Relaxed structures from a DFT study of an adlayer of CHC on Ni(111)

They can include metastable forms and reference structures, such as a clean host or a free molecule. Learned potentials proposed many of the starting structures, and made any amorphous part.

A slab (C8H4Ni64, net moment 34.7 μB), relaxed in rev-vdW-DF2 with the first 32 atoms held:
76
Lattice="9.8909 0 0 -4.9455 8.5658 0 0 0 22.5" pbc="T T F"
Ni 0 0 6
Ni 2.473 0 6
Ni 4.946 0 6
Ni 7.418 0 6
Ni -1.236 2.141 6
Ni 1.236 2.141 6
Ni 3.709 2.141 6
Ni 6.182 2.141 6
Ni -2.473 4.283 6
Ni 0 4.283 6
Ni 2.473 4.283 6
Ni 4.946 4.283 6
Ni -3.709 6.424 6
Ni -1.236 6.424 6
Ni 1.236 6.424 6
Ni 3.709 6.424 6
Ni 0 1.428 8.019
Ni 2.473 1.428 8.019
Ni 4.946 1.428 8.019
Ni 7.418 1.428 8.019
Ni -1.236 3.569 8.019
Ni 1.236 3.569 8.019
Ni 3.709 3.569 8.019
Ni 6.182 3.569 8.019
Ni -2.473 5.71 8.019
Ni 0 5.71 8.019
Ni 2.473 5.71 8.019
Ni 4.946 5.71 8.019
Ni -3.709 7.852 8.019
Ni -1.236 7.852 8.019
Ni 1.236 7.852 8.019
Ni 3.709 7.852 8.019
Ni 1.245 0.709 10.021
Ni 3.721 0.697 10.034
Ni 8.659 0.71 10.012
Ni 7.43 2.838 10.033
Ni 2.477 2.852 10.012
Ni 4.954 2.85 10.022
Ni -1.228 4.992 10.021
Ni 1.248 4.979 10.033
Ni 6.186 4.993 10.012
Ni 0.004 7.135 10.012
Ni 2.481 7.133 10.022
Ni 4.957 7.121 10.033
Ni 6.173 0.72 10.066
Ni -0.008 2.861 10.066
Ni 3.701 5.003 10.066
Ni -2.481 7.144 10.066
Ni 1.174 2.132 12.046
Ni 3.809 2.093 12.023
Ni -2.373 4.234 12.022
Ni 4.884 4.274 12.046
Ni -1.298 6.415 12.045
Ni 1.336 6.375 12.022
Ni -4.845 8.517 12.022
Ni 2.411 8.556 12.045
Ni 2.493 0.038 12.105
Ni -1.215 2.133 12.14
Ni 6.202 2.18 12.105
Ni 0.021 4.321 12.105
Ni 2.495 4.275 12.14
Ni -3.687 6.417 12.14
Ni 3.73 6.463 12.105
Ni 0.022 8.558 12.14
C 8.687 0.686 13.222
C 2.504 2.826 13.222
C 6.214 4.969 13.222
C 0.032 7.111 13.222
C 2.513 1.494 13.501
C 6.225 3.636 13.501
C 0.041 5.778 13.501
C 3.752 7.918 13.501
H 2.517 0.966 14.463
H 6.229 3.109 14.463
H 0.045 5.251 14.463
H 3.756 7.391 14.463

A slab (C8H4Ni64, net moment 35.2 μB), relaxed in rev-vdW-DF2 with the first 32 atoms held:
76
Lattice="9.8909 0 0 -4.9455 8.5658 0 0 0 22.5" pbc="T T F"
Ni 0 0 6
Ni 2.473 0 6
Ni 4.946 0 6
Ni 7.418 0 6
Ni -1.236 2.141 6
Ni 1.236 2.141 6
Ni 3.709 2.141 6
Ni 6.182 2.141 6
Ni -2.473 4.283 6
Ni 0 4.283 6
Ni 2.473 4.283 6
Ni 4.946 4.283 6
Ni -3.709 6.424 6
Ni -1.236 6.424 6
Ni 1.236 6.424 6
Ni 3.709 6.424 6
Ni 0 1.428 8.019
Ni 2.473 1.428 8.019
Ni 4.946 1.428 8.019
Ni 7.418 1.428 8.019
Ni -1.236 3.569 8.019
Ni 1.236 3.569 8.019
Ni 3.709 3.569 8.019
Ni 6.182 3.569 8.019
Ni -2.473 5.71 8.019
Ni 0 5.71 8.019
Ni 2.473 5.71 8.019
Ni 4.946 5.71 8.019
Ni -3.709 7.852 8.019
Ni -1.236 7.852 8.019
Ni 1.236 7.852 8.019
Ni 3.709 7.852 8.019
Ni 1.243 0.728 10.046
Ni 3.69 0.696 10.04
Ni 6.177 0.703 10.016
Ni 8.666 0.737 10.029
Ni 4.958 2.843 10.035
Ni 7.413 2.838 10.04
Ni 0.019 2.853 10.046
Ni 2.48 2.861 10.018
Ni -1.238 4.985 10.021
Ni 1.252 5.016 10.038
Ni 3.726 5.011 10.033
Ni 6.171 4.975 10.019
Ni -2.467 7.12 10.047
Ni -0.011 7.12 10.045
Ni 2.488 7.138 10.045
Ni 4.95 7.144 10.014
Ni 9.861 0.049 12.036
Ni 7.476 0.05 12.034
Ni 3.763 2.076 12.033
Ni 0.063 4.327 12.042
Ni 7.32 4.263 12.044
Ni 2.483 4.4 12.036
Ni 6.148 6.328 12.035
Ni -0.068 8.543 12.049
Ni -1.208 2.14 12.102
Ni 6.184 2.07 12.127
Ni 4.918 4.227 12.092
Ni -1.25 6.347 12.132
Ni 1.264 6.43 12.114
Ni 3.756 6.466 12.132
Ni -2.456 8.534 12.111
Ni 1.269 2.151 12.155
C 2.524 2.901 13.222
C -1.234 3.543 13.238
C -3.672 7.825 13.243
C 1.255 7.828 13.255
C 6.166 0.593 13.524
C 3.675 3.574 13.503
C -1.278 4.869 13.523
C 5.037 7.224 13.528
H 6.158 1.132 14.479
H 4.109 3.839 14.475
H -1.295 5.407 14.478
H 4.546 7.007 14.485

A slab (C10H5Ni64, net moment 32.4 μB), relaxed in rev-vdW-DF2 with the first 32 atoms held:
79
Lattice="9.8909 0 0 -4.9455 8.5658 0 0 0 22.5" pbc="T T F"
Ni 0 0 6
Ni 2.473 0 6
Ni 4.946 0 6
Ni 7.418 0 6
Ni -1.236 2.141 6
Ni 1.236 2.141 6
Ni 3.709 2.141 6
Ni 6.182 2.141 6
Ni -2.473 4.283 6
Ni 0 4.283 6
Ni 2.473 4.283 6
Ni 4.946 4.283 6
Ni -3.709 6.424 6
Ni -1.236 6.424 6
Ni 1.236 6.424 6
Ni 3.709 6.424 6
Ni 0 1.428 8.019
Ni 2.473 1.428 8.019
Ni 4.946 1.428 8.019
Ni 7.418 1.428 8.019
Ni -1.236 3.569 8.019
Ni 1.236 3.569 8.019
Ni 3.709 3.569 8.019
Ni 6.182 3.569 8.019
Ni -2.473 5.71 8.019
Ni 0 5.71 8.019
Ni 2.473 5.71 8.019
Ni 4.946 5.71 8.019
Ni -3.709 7.852 8.019
Ni -1.236 7.852 8.019
Ni 1.236 7.852 8.019
Ni 3.709 7.852 8.019
Ni 1.236 0.698 10.019
Ni 3.74 0.739 10.021
Ni 2.474 2.847 10.04
Ni 7.402 2.848 10.03
Ni -0.014 2.855 10.007
Ni -1.23 5.003 10.026
Ni 3.713 4.99 10.045
Ni 6.159 4.982 10.018
Ni -2.442 7.112 9.977
Ni 0.019 7.149 10.013
Ni 2.472 7.144 10.001
Ni 4.96 7.147 10.014
Ni 6.213 0.749 10.055
Ni 8.678 0.68 10.065
Ni 1.244 4.967 10.07
Ni 4.939 2.859 10.192
Ni -2.403 8.466 11.924
Ni 4.993 0.125 12.042
Ni 8.6 2.039 12.001
Ni 1.103 2.167 12
Ni -2.448 4.332 11.998
Ni 1.335 6.338 12.036
Ni -3.562 6.445 11.955
Ni 3.693 6.493 11.985
Ni 2.512 4.249 12.096
Ni 0.014 4.282 12.136
Ni -1.154 6.432 12.102
Ni 2.444 8.541 12.102
Ni 3.542 2.03 12.302
Ni 4.995 4.495 12.32
Ni 0.037 0.012 12.474
Ni 6.253 2.231 12.532
C 2.16 1.117 13.214
C -1.26 3.559 13.227
C 0.069 7.166 13.197
C 4.959 6.927 13.266
C 4.819 2.899 13.373
C 1.231 7.812 13.498
C 3.677 3.613 13.591
C 0.917 1.175 13.743
C 7.784 2.614 13.712
C 5.614 5.811 13.662
H 3.197 3.902 14.534
H 1.676 8.029 14.477
H 6.059 5.463 14.597
H 0.5 1.497 14.698
H 7.689 2.171 14.71

A slab (C10H5Ni64, net moment 32.5 μB), relaxed in rev-vdW-DF2 with the first 32 atoms held:
79
Lattice="9.8909 0 0 -4.9455 8.5658 0 0 0 22.5" pbc="T T F"
Ni 0 0 6
Ni 2.473 0 6
Ni 4.946 0 6
Ni 7.418 0 6
Ni -1.236 2.141 6
Ni 1.236 2.141 6
Ni 3.709 2.141 6
Ni 6.182 2.141 6
Ni -2.473 4.283 6
Ni 0 4.283 6
Ni 2.473 4.283 6
Ni 4.946 4.283 6
Ni -3.709 6.424 6
Ni -1.236 6.424 6
Ni 1.236 6.424 6
Ni 3.709 6.424 6
Ni 0 1.428 8.019
Ni 2.473 1.428 8.019
Ni 4.946 1.428 8.019
Ni 7.418 1.428 8.019
Ni -1.236 3.569 8.019
Ni 1.236 3.569 8.019
Ni 3.709 3.569 8.019
Ni 6.182 3.569 8.019
Ni -2.473 5.71 8.019
Ni 0 5.71 8.019
Ni 2.473 5.71 8.019
Ni 4.946 5.71 8.019
Ni -3.709 7.852 8.019
Ni -1.236 7.852 8.019
Ni 1.236 7.852 8.019
Ni 3.709 7.852 8.019
Ni 1.233 0.698 10.017
Ni 3.735 0.742 10.02
Ni 6.21 0.749 10.049
Ni 2.48 2.849 10.038
Ni 7.405 2.85 10.027
Ni -0.015 2.858 9.994
Ni -1.219 5.006 10.024
Ni 3.717 4.987 10.047
Ni 6.164 4.983 10.035
Ni -2.446 7.113 9.988
Ni 0.015 7.149 10.013
Ni 2.467 7.143 10
Ni 4.955 7.146 10.012
Ni 8.668 0.677 10.051
Ni 1.247 4.968 10.07
Ni 4.945 2.856 10.216
Ni -2.408 8.481 11.934
Ni 4.982 0.136 12.025
Ni 8.627 2.075 11.978
Ni 1.11 2.196 11.979
Ni -2.459 4.377 11.99
Ni 1.323 6.342 12.039
Ni -3.59 6.471 11.969
Ni 3.679 6.492 11.98
Ni -0.026 4.267 12.142
Ni 2.499 4.255 12.099
Ni -1.163 6.442 12.114
Ni 2.446 8.561 12.098
Ni 3.536 2.038 12.333
Ni 0.017 0.039 12.445
Ni 4.98 4.5 12.351
Ni 6.248 2.206 12.635
C 2.114 1.128 13.213
C 0.07 7.196 13.193
C 7.765 3.011 13.312
C 4.924 6.976 13.266
C 4.795 2.904 13.429
C 1.235 7.839 13.488
C 3.657 3.632 13.614
C -1.274 4.025 13.609
C 0.858 1.227 13.715
C 5.554 5.852 13.674
H 3.164 3.935 14.546
H -1.074 4.569 14.538
H 1.685 8.063 14.463
H 5.987 5.509 14.616
H 0.427 1.556 14.661

A slab (C10H5Ni64, net moment 32.6 μB), relaxed in rev-vdW-DF2 with the first 32 atoms held:
79
Lattice="9.8909 0 0 -4.9455 8.5658 0 0 0 22.5" pbc="T T F"
Ni 0 0 6
Ni 2.473 0 6
Ni 4.946 0 6
Ni 7.418 0 6
Ni -1.236 2.141 6
Ni 1.236 2.141 6
Ni 3.709 2.141 6
Ni 6.182 2.141 6
Ni -2.473 4.283 6
Ni 0 4.283 6
Ni 2.473 4.283 6
Ni 4.946 4.283 6
Ni -3.709 6.424 6
Ni -1.236 6.424 6
Ni 1.236 6.424 6
Ni 3.709 6.424 6
Ni 0 1.428 8.019
Ni 2.473 1.428 8.019
Ni 4.946 1.428 8.019
Ni 7.418 1.428 8.019
Ni -1.236 3.569 8.019
Ni 1.236 3.569 8.019
Ni 3.709 3.569 8.019
Ni 6.182 3.569 8.019
Ni -2.473 5.71 8.019
Ni 0 5.71 8.019
Ni 2.473 5.71 8.019
Ni 4.946 5.71 8.019
Ni -3.709 7.852 8.019
Ni -1.236 7.852 8.019
Ni 1.236 7.852 8.019
Ni 3.709 7.852 8.019
Ni 1.24 0.69 10.026
Ni 3.726 0.723 10.015
Ni 6.2 0.74 10.029
Ni 2.466 2.845 10.04
Ni 7.404 2.848 10.038
Ni -0.013 2.86 10.008
Ni -1.224 5.003 10.033
Ni 1.268 4.984 10.046
Ni 3.717 4.999 10.037
Ni 6.168 4.981 10.031
Ni -2.446 7.096 9.994
Ni 0.001 7.13 10.041
Ni 2.472 7.16 9.995
Ni 4.961 7.154 10.014
Ni 8.679 0.707 10.102
Ni 4.915 2.869 10.106
Ni -2.379 8.418 11.94
Ni 4.973 0.065 12.02
Ni 1.096 2.156 11.998
Ni -2.485 4.329 12.02
Ni 1.355 6.355 12.033
Ni -3.59 6.452 11.983
Ni 3.688 6.501 11.969
Ni 7.39 0.02 12.091
Ni 8.583 2.096 12.094
Ni 6.139 2.186 12.135
Ni 2.542 4.238 12.091
Ni 0.077 4.296 12.055
Ni 3.521 1.994 12.281
Ni 4.984 4.491 12.306
Ni -1.155 6.342 12.411
Ni 0.01 0.04 12.47
C 2.139 1.085 13.199
C -1.241 3.487 13.217
C 0.169 7.235 13.248
C 4.913 2.833 13.281
C 4.919 6.972 13.266
C 1.353 7.827 13.529
C 3.758 3.518 13.565
C 0.904 1.175 13.744
C -1.284 4.762 13.65
C 5.495 5.819 13.669
H 3.316 3.777 14.533
H 1.826 8.061 14.49
H 5.876 5.449 14.623
H 0.498 1.496 14.703
H -1.356 5.165 14.666

A slab (C10H5Ni64, net moment 31.9 μB), relaxed in rev-vdW-DF2 with the first 32 atoms held:
79
Lattice="9.8909 0 0 -4.9455 8.5658 0 0 0 22.5" pbc="T T F"
Ni 0 0 6
Ni 2.473 0 6
Ni 4.946 0 6
Ni 7.418 0 6
Ni -1.236 2.141 6
Ni 1.236 2.141 6
Ni 3.709 2.141 6
Ni 6.182 2.141 6
Ni -2.473 4.283 6
Ni 0 4.283 6
Ni 2.473 4.283 6
Ni 4.946 4.283 6
Ni -3.709 6.424 6
Ni -1.236 6.424 6
Ni 1.236 6.424 6
Ni 3.709 6.424 6
Ni 0 1.428 8.019
Ni 2.473 1.428 8.019
Ni 4.946 1.428 8.019
Ni 7.418 1.428 8.019
Ni -1.236 3.569 8.019
Ni 1.236 3.569 8.019
Ni 3.709 3.569 8.019
Ni 6.182 3.569 8.019
Ni -2.473 5.71 8.019
Ni 0 5.71 8.019
Ni 2.473 5.71 8.019
Ni 4.946 5.71 8.019
Ni -3.709 7.852 8.019
Ni -1.236 7.852 8.019
Ni 1.236 7.852 8.019
Ni 3.709 7.852 8.019
Ni 1.227 0.701 9.998
Ni 3.744 0.711 10.021
Ni 6.202 0.706 10.029
Ni 8.662 0.736 10.032
Ni 2.486 2.833 10.012
Ni 4.946 2.859 10.003
Ni 1.226 4.97 10.024
Ni 3.71 5.005 10.025
Ni 6.195 5.007 10.015
Ni -2.461 7.139 10.007
Ni 2.477 7.104 9.994
Ni 0.003 7.152 10.039
Ni -0.013 2.866 10.078
Ni 7.447 2.886 10.052
Ni 4.906 7.152 10.08
Ni -1.212 5.006 10.166
Ni 2.47 0.062 11.977
Ni 1.317 2.146 11.991
Ni 6.142 2.271 11.974
Ni 2.525 4.231 12.012
Ni 4.912 4.26 12.008
Ni 1.225 6.418 11.973
Ni -3.671 6.565 11.996
Ni 2.613 8.411 11.97
Ni 0.033 0.063 12.113
Ni 3.737 2.105 12.093
Ni -1.212 6.471 12.146
Ni -2.496 4.373 12.211
Ni 5.15 0.061 12.313
Ni 8.51 2.122 12.325
Ni 0.054 4.35 12.495
Ni 3.814 6.376 12.518
C 6.626 0.84 13.175
C 6.041 5.114 13.227
C 0.106 2.754 13.312
C 2.352 5.6 13.287
C -1.301 7.888 13.276
C 3.63 0.662 13.534
C 0.182 1.417 13.544
C 7.097 2.007 13.67
C 1.075 5.471 13.724
C 5.306 6.153 13.72
H 0.245 0.878 14.499
H 3.571 1.206 14.485
H 7.11 2.524 14.629
H 0.599 5.711 14.679
H 5.298 6.632 14.704

A slab (C12H6Ni64, net moment 31.2 μB), relaxed in rev-vdW-DF2 with the first 32 atoms held:
82
Lattice="9.8909 0 0 -4.9455 8.5658 0 0 0 22.5" pbc="T T F"
Ni 0 0 6
Ni 2.473 0 6
Ni 4.946 0 6
Ni 7.418 0 6
Ni -1.236 2.141 6
Ni 1.236 2.141 6
Ni 3.709 2.141 6
Ni 6.182 2.141 6
Ni -2.473 4.283 6
Ni 0 4.283 6
Ni 2.473 4.283 6
Ni 4.946 4.283 6
Ni -3.709 6.424 6
Ni -1.236 6.424 6
Ni 1.236 6.424 6
Ni 3.709 6.424 6
Ni 0 1.428 8.019
Ni 2.473 1.428 8.019
Ni 4.946 1.428 8.019
Ni 7.418 1.428 8.019
Ni -1.236 3.569 8.019
Ni 1.236 3.569 8.019
Ni 3.709 3.569 8.019
Ni 6.182 3.569 8.019
Ni -2.473 5.71 8.019
Ni 0 5.71 8.019
Ni 2.473 5.71 8.019
Ni 4.946 5.71 8.019
Ni -3.709 7.852 8.019
Ni -1.236 7.852 8.019
Ni 1.236 7.852 8.019
Ni 3.709 7.852 8.019
Ni 1.212 0.679 10.007
Ni 3.717 0.69 10.031
Ni 2.515 2.831 9.973
Ni 7.411 2.84 10.019
Ni 0.009 2.858 10.014
Ni 4.97 2.86 10.031
Ni -1.2 4.976 10
Ni 1.239 4.987 10.013
Ni 3.727 5.035 10.007
Ni 6.196 5.019 10.01
Ni -2.485 7.115 10.01
Ni 0.01 7.152 10.019
Ni 6.167 0.722 10.145
Ni 8.646 0.693 10.078
Ni 2.486 7.155 10.078
Ni 4.946 7.138 10.206
Ni 1.396 2.1 11.918
Ni 2.588 4.165 11.918
Ni 3.76 2.112 12.023
Ni -1.217 2.175 12.002
Ni -2.342 4.306 11.953
Ni 4.983 4.339 11.981
Ni -1.191 6.3 11.952
Ni 1.217 6.391 12.001
Ni -2.502 8.505 11.981
Ni 7.27 0.085 12.256
Ni 6.301 2.307 12.34
Ni -0.084 8.38 12.341
Ni 0.074 0.129 12.384
Ni 3.635 6.297 12.382
Ni 0.108 4.22 12.473
Ni 6.121 6.459 12.773
C 4.838 1.49 13.286
C 0.093 2.548 13.27
C 6.242 4.692 13.321
C 1.547 5.07 13.27
C -2.18 7.238 13.321
C 3.55 7.944 13.332
C 5.972 0.835 13.674
C 0.779 1.448 13.664
C 6.918 3.583 13.685
C 2.843 5.028 13.663
C -0.881 7.207 13.686
C 4.629 7.32 13.859
H 1.294 1.141 14.576
H 7.424 3.255 14.595
H 3.367 4.74 14.576
H -0.344 6.931 14.595
H 6.347 0.619 14.677
H 4.909 7.158 14.905

A slab (C12H6Ni64, net moment 30.8 μB), relaxed in rev-vdW-DF2 with the first 32 atoms held:
82
Lattice="9.8909 0 0 -4.9455 8.5658 0 0 0 22.5" pbc="T T F"
Ni 0 0 6
Ni 2.473 0 6
Ni 4.946 0 6
Ni 7.418 0 6
Ni -1.236 2.141 6
Ni 1.236 2.141 6
Ni 3.709 2.141 6
Ni 6.182 2.141 6
Ni -2.473 4.283 6
Ni 0 4.283 6
Ni 2.473 4.283 6
Ni 4.946 4.283 6
Ni -3.709 6.424 6
Ni -1.236 6.424 6
Ni 1.236 6.424 6
Ni 3.709 6.424 6
Ni 0 1.428 8.019
Ni 2.473 1.428 8.019
Ni 4.946 1.428 8.019
Ni 7.418 1.428 8.019
Ni -1.236 3.569 8.019
Ni 1.236 3.569 8.019
Ni 3.709 3.569 8.019
Ni 6.182 3.569 8.019
Ni -2.473 5.71 8.019
Ni 0 5.71 8.019
Ni 2.473 5.71 8.019
Ni 4.946 5.71 8.019
Ni -3.709 7.852 8.019
Ni -1.236 7.852 8.019
Ni 1.236 7.852 8.019
Ni 3.709 7.852 8.019
Ni 1.231 0.7 10.011
Ni 3.723 0.718 10.011
Ni 6.23 0.686 9.98
Ni 8.682 0.719 10.039
Ni 2.506 2.836 10.001
Ni 4.949 2.841 10.011
Ni 0.013 2.877 10.015
Ni 7.435 2.892 10.007
Ni 1.224 4.975 10.015
Ni 3.718 5.008 10.011
Ni -0.023 7.106 10.007
Ni 2.482 7.111 10.039
Ni 6.189 5.014 10.073
Ni -2.484 7.123 10.073
Ni -1.244 5.001 10.177
Ni 4.942 7.14 10.152
Ni 6.295 2.021 11.924
Ni 0.161 8.529 11.925
Ni 2.495 0.058 11.991
Ni -1.206 2.214 12.002
Ni 1.363 2.165 11.955
Ni 2.515 4.161 11.955
Ni 4.907 4.236 11.992
Ni 1.187 6.361 12.002
Ni 2.529 8.533 12.033
Ni 0.14 0.12 12.313
Ni 7.292 4.196 12.324
Ni 3.673 6.243 12.313
Ni 6.14 6.449 12.291
Ni -1.224 6.579 12.323
Ni 3.816 2.081 12.493
Ni 0.061 4.246 12.875
C 3.801 0.411 13.274
C 0.071 2.436 13.337
C 5.257 2.928 13.273
C 1.634 5.143 13.336
C 3.619 7.904 13.281
C -1.401 5.092 13.48
C 6.557 2.924 13.648
C -0.49 7.852 13.649
C 0.798 1.351 13.68
C 2.937 5.057 13.68
C -2.555 5.766 13.708
C 4.754 7.247 13.664
H 1.327 1.032 14.579
H 7.109 2.695 14.561
H 3.476 4.759 14.579
H -0.017 7.489 14.563
H -2.98 6.021 14.688
H 5.111 7.04 14.679

A slab (C12H6Ni64, net moment 32.1 μB), relaxed in rev-vdW-DF2 with the first 32 atoms held:
82
Lattice="9.8909 0 0 -4.9455 8.5658 0 0 0 22.5" pbc="T T F"
Ni 0 0 6
Ni 2.473 0 6
Ni 4.946 0 6
Ni 7.418 0 6
Ni -1.236 2.141 6
Ni 1.236 2.141 6
Ni 3.709 2.141 6
Ni 6.182 2.141 6
Ni -2.473 4.283 6
Ni 0 4.283 6
Ni 2.473 4.283 6
Ni 4.946 4.283 6
Ni -3.709 6.424 6
Ni -1.236 6.424 6
Ni 1.236 6.424 6
Ni 3.709 6.424 6
Ni 0 1.428 8.019
Ni 2.473 1.428 8.019
Ni 4.946 1.428 8.019
Ni 7.418 1.428 8.019
Ni -1.236 3.569 8.019
Ni 1.236 3.569 8.019
Ni 3.709 3.569 8.019
Ni 6.182 3.569 8.019
Ni -2.473 5.71 8.019
Ni 0 5.71 8.019
Ni 2.473 5.71 8.019
Ni 4.946 5.71 8.019
Ni -3.709 7.852 8.019
Ni -1.236 7.852 8.019
Ni 1.236 7.852 8.019
Ni 3.709 7.852 8.019
Ni 1.248 0.722 10.023
Ni 6.204 0.708 9.981
Ni 8.646 0.727 10.022
Ni 4.904 2.849 9.998
Ni 0.036 2.859 10.021
Ni 7.424 2.869 10.006
Ni 6.171 4.937 10.045
Ni 1.244 4.999 9.998
Ni -2.466 7.116 10.038
Ni -0.005 7.101 10.024
Ni 4.952 7.123 10.041
Ni 3.703 0.696 10.067
Ni 2.496 2.86 10.062
Ni -1.26 4.999 10.096
Ni 3.712 5.029 10.06
Ni 2.498 7.166 10.089
Ni 6.122 2.165 11.896
Ni 0.168 8.533 11.935
Ni 9.829 0.101 11.976
Ni -1.104 2.209 11.995
Ni 0.049 4.274 12.015
Ni 6.19 6.268 11.988
Ni 1.25 6.401 12.011
Ni 1.334 2.177 12.104
Ni 4.905 4.223 12.088
Ni 2.419 4.346 12.06
Ni -2.663 8.478 12.165
Ni 7.483 0.216 12.415
Ni 3.757 1.862 12.39
Ni 7.354 4.203 12.418
Ni -1.255 6.468 12.363
Ni 3.803 6.411 12.533
C 7.326 2.51 13.217
C 3.7 3.571 13.244
C 5.292 7.262 13.239
C -1.183 8.118 13.208
C -0.872 4.842 13.434
C 2.26 7.32 13.384
C 2.524 2.938 13.546
C -3.943 8.387 13.622
C 4.468 0.597 13.688
C 8.065 1.504 13.732
C 2.184 6.054 13.751
C -1.977 5.4 13.903
H 2.052 2.761 14.522
H 1.107 0.356 14.569
H 5.005 0.866 14.598
H 2.015 5.435 14.627
H 8.54 1.281 14.687
H -2.483 5.728 14.804

A slab (C12H6Ni64, net moment 32.2 μB), relaxed in rev-vdW-DF2 with the first 32 atoms held:
82
Lattice="9.8909 0 0 -4.9455 8.5658 0 0 0 22.5" pbc="T T F"
Ni 0 0 6
Ni 2.473 0 6
Ni 4.946 0 6
Ni 7.418 0 6
Ni -1.236 2.141 6
Ni 1.236 2.141 6
Ni 3.709 2.141 6
Ni 6.182 2.141 6
Ni -2.473 4.283 6
Ni 0 4.283 6
Ni 2.473 4.283 6
Ni 4.946 4.283 6
Ni -3.709 6.424 6
Ni -1.236 6.424 6
Ni 1.236 6.424 6
Ni 3.709 6.424 6
Ni 0 1.428 8.019
Ni 2.473 1.428 8.019
Ni 4.946 1.428 8.019
Ni 7.418 1.428 8.019
Ni -1.236 3.569 8.019
Ni 1.236 3.569 8.019
Ni 3.709 3.569 8.019
Ni 6.182 3.569 8.019
Ni -2.473 5.71 8.019
Ni 0 5.71 8.019
Ni 2.473 5.71 8.019
Ni 4.946 5.71 8.019
Ni -3.709 7.852 8.019
Ni -1.236 7.852 8.019
Ni 1.236 7.852 8.019
Ni 3.709 7.852 8.019
Ni 1.241 0.696 10.037
Ni 3.699 0.679 10.008
Ni 8.669 0.694 10.045
Ni 4.971 2.848 9.967
Ni 0.009 2.872 10.021
Ni 7.409 2.866 10.017
Ni -1.207 5.005 10.024
Ni 3.667 4.985 9.998
Ni 6.19 5.012 9.997
Ni 0.019 7.131 10.013
Ni 4.934 7.072 10.04
Ni 6.21 0.737 10.085
Ni 2.459 2.844 10.062
Ni 1.261 5.015 10.087
Ni -2.493 7.143 10.108
Ni 2.484 7.164 10.066
Ni 3.875 2.113 11.903
Ni 4.912 4.298 11.885
Ni 4.916 0.001 11.984
Ni -1.297 2.253 11.963
Ni -2.369 4.346 11.987
Ni -1.183 6.417 12.041
Ni 4.986 8.377 11.993
Ni 0.059 4.316 12.107
Ni 3.627 6.315 12.088
Ni 1.052 2.069 12.158
Ni 1.235 6.599 12.166
Ni 2.458 0.067 12.364
Ni 6.245 2.322 12.424
Ni 2.589 4.032 12.386
Ni 6.106 6.329 12.434
Ni 7.572 0.027 12.452
C 9.058 0.86 13.213
C 2.539 1.734 13.197
C 6.084 4.639 13.239
C 6.016 0.811 13.328
C 1.221 5.051 13.268
C -2.14 7.005 13.431
C 2.431 5.631 13.546
C -0.229 2.002 13.618
C 3.289 2.754 13.67
C 6.82 3.623 13.736
C 0.978 8.082 13.654
C -3.246 7.574 13.889
H -0.145 2.563 14.55
H 2.87 5.91 14.512
H 3.851 2.986 14.575
H 0.786 7.545 14.583
H 7.326 3.406 14.677
H -3.735 7.917 14.795

A slab (C14H7Ni64, net moment 30.1 μB), relaxed in rev-vdW-DF2 with the first 32 atoms held:
85
Lattice="9.8909 0 0 -4.9455 8.5658 0 0 0 22.5" pbc="T T F"
Ni 0 0 6
Ni 2.473 0 6
Ni 4.946 0 6
Ni 7.418 0 6
Ni -1.236 2.141 6
Ni 1.236 2.141 6
Ni 3.709 2.141 6
Ni 6.182 2.141 6
Ni -2.473 4.283 6
Ni 0 4.283 6
Ni 2.473 4.283 6
Ni 4.946 4.283 6
Ni -3.709 6.424 6
Ni -1.236 6.424 6
Ni 1.236 6.424 6
Ni 3.709 6.424 6
Ni 0 1.428 8.019
Ni 2.473 1.428 8.019
Ni 4.946 1.428 8.019
Ni 7.418 1.428 8.019
Ni -1.236 3.569 8.019
Ni 1.236 3.569 8.019
Ni 3.709 3.569 8.019
Ni 6.182 3.569 8.019
Ni -2.473 5.71 8.019
Ni 0 5.71 8.019
Ni 2.473 5.71 8.019
Ni 4.946 5.71 8.019
Ni -3.709 7.852 8.019
Ni -1.236 7.852 8.019
Ni 1.236 7.852 8.019
Ni 3.709 7.852 8.019
Ni -1.157 4.997 9.943
Ni 1.23 0.718 10.041
Ni 3.684 0.719 10.011
Ni 6.177 0.745 9.991
Ni 8.657 0.727 10.036
Ni -0.023 2.864 10.026
Ni 6.181 4.996 10.042
Ni -0.005 7.101 9.98
Ni 2.433 7.131 9.995
Ni 4.96 7.157 10.024
Ni 4.921 2.813 10.085
Ni 2.495 2.854 10.106
Ni 7.384 2.884 10.069
Ni 1.268 4.952 10.082
Ni 3.733 4.97 10.061
Ni -2.457 7.098 10.112
Ni -2.149 4.66 11.916
Ni 3.601 6.528 11.936
Ni -0.011 8.499 11.857
Ni 2.361 8.513 11.946
Ni 1.15 2.23 11.995
Ni 2.419 0.054 12.077
Ni 8.542 2.217 12.108
Ni 1.124 6.364 12.051
Ni -0.052 0.095 12.248
Ni 5.502 3.815 12.209
Ni 6.072 6.314 12.198
Ni 2.651 4.356 12.365
Ni 3.686 2.111 12.579
C 4.67 5.277 12.91
C 3.883 0.131 13.335
C 8.427 0.721 13.263
Ni 6.091 1.647 13.267
C 7.854 3.466 13.317
Ni -0.204 4.05 13.265
Ni -1.41 6.813 13.276
C -3.723 7.898 13.331
C 1.441 3.224 13.508
C 3.533 5.554 13.592
C 0.367 5.961 13.623
C 6.577 3.413 13.847
C 2.732 3.131 13.912
C 7.32 0.366 13.954
C 4.432 1.131 14.105
C -3.186 6.897 14.065
C -0.397 5.623 14.621
H 3.22 5.861 14.589
H 2.189 8.204 14.746
H 6.242 3.868 14.789
H 3.184 3.337 14.887
H -3.5 6.405 14.99
H 4.269 1.337 15.171
H -0.577 5.506 15.682
